Relaxed structures: Im-3m K(111) on Fm-3m CdF2(111)

1 cell of K(111) on 4 of CdF2(111), with [1-10] along [10-1]; the film is strained by +1.4% and +1.4% in the plane and −0.4% along its normal. The learned potential PET-MAD placed the film on the substrate, for up to three pairs of terminations. DFT then relaxed up to 6 Å on each side of the interface, with the rest of the substrate held and the rest of the film rigid, and the same atoms of each slab alone.

The interface (Cd24F48K8), relaxed in r2SCAN+rVV10:
80
Lattice="7.6063 0 0 -3.8031 6.5872 0 0 0 43.2" pbc="T T F"
F 0.002 0.004 7.347
F 3.805 0.004 7.347
F -1.9 3.297 7.347
F 1.903 3.297 7.347
Cd 1.905 1.1 8.126
Cd 5.708 1.1 8.126
Cd 0.004 4.394 8.126
Cd 3.807 4.394 8.126
F 0.002 2.197 8.921
F 3.805 2.197 8.921
F -1.899 5.491 8.921
F 1.904 5.491 8.921
F 1.903 1.099 10.465
F 5.706 1.099 10.465
F 0.001 4.393 10.465
F 3.804 4.393 10.465
Cd 0.001 2.196 11.227
Cd 3.804 2.196 11.227
Cd -1.901 5.489 11.227
Cd 1.902 5.489 11.227
F 0 0 12.01
F 3.803 0 12.01
F -1.902 3.293 12.01
F 1.901 3.293 12.01
F 0 2.196 13.549
F 3.803 2.196 13.549
F -1.902 5.489 13.549
F 1.902 5.489 13.549
Cd 0 0 14.325
Cd 3.803 0 14.325
Cd -1.902 3.294 14.325
Cd 1.902 3.294 14.325
F 1.902 1.098 15.102
F 5.705 1.098 15.102
F 0 4.391 15.102
F 3.803 4.391 15.102
F 0 0 16.654
F 3.803 0 16.654
F -1.902 3.294 16.654
F 1.902 3.294 16.654
Cd 1.902 1.098 17.43
Cd 5.705 1.098 17.43
Cd 0 4.391 17.43
Cd 3.803 4.391 17.43
F 0 2.196 18.207
F 3.803 2.196 18.207
F -1.902 5.489 18.207
F 1.902 5.489 18.207
F 1.909 1.079 19.772
F 5.719 1.114 19.77
F 0 4.393 19.846
F 3.784 4.397 19.77
Cd -0.022 2.188 20.523
Cd 3.803 2.197 20.49
Cd -1.896 5.514 20.524
Cd 1.921 5.474 20.527
F 0.001 -0.001 21.331
F 3.905 0.085 21.394
F 1.924 3.173 21.39
F 5.585 3.337 21.389
F -0.203 2.165 22.923
F 2.038 5.331 22.94
F -1.824 5.681 22.924
F 3.802 2.202 23.508
Cd 0.009 0.002 23.633
Cd 1.704 3.172 23.657
Cd -1.909 3.521 23.651
Cd 0.206 6.483 23.66
F -0.009 4.39 24.766
F 5.779 0.696 25.014
F 1.493 1.259 25.025
F 4.175 4.667 25.039
K 3.804 2.207 26.116
K 7.59 0.002 26.783
K -0.07 4.367 27.321
K 3.4 1.958 30.228
K 3.358 6.331 31.29
K -0.447 4.135 33.07
K 3.352 1.939 34.39
K 3.353 6.332 35.661

The strained slab of Im-3m K(111) alone (K8), relaxed in r2SCAN+rVV10:
8
Lattice="7.6063 0 0 -3.8031 6.5872 0 0 0 23.04" pbc="T T F"
K 3.43 2.017 6.522
K 3.416 6.394 7.7
K -0.391 4.17 9.137
K 3.406 1.969 10.895
K 3.411 6.349 12.148
K -0.394 4.154 13.927
K 3.405 1.957 15.247
K 3.406 6.351 16.518
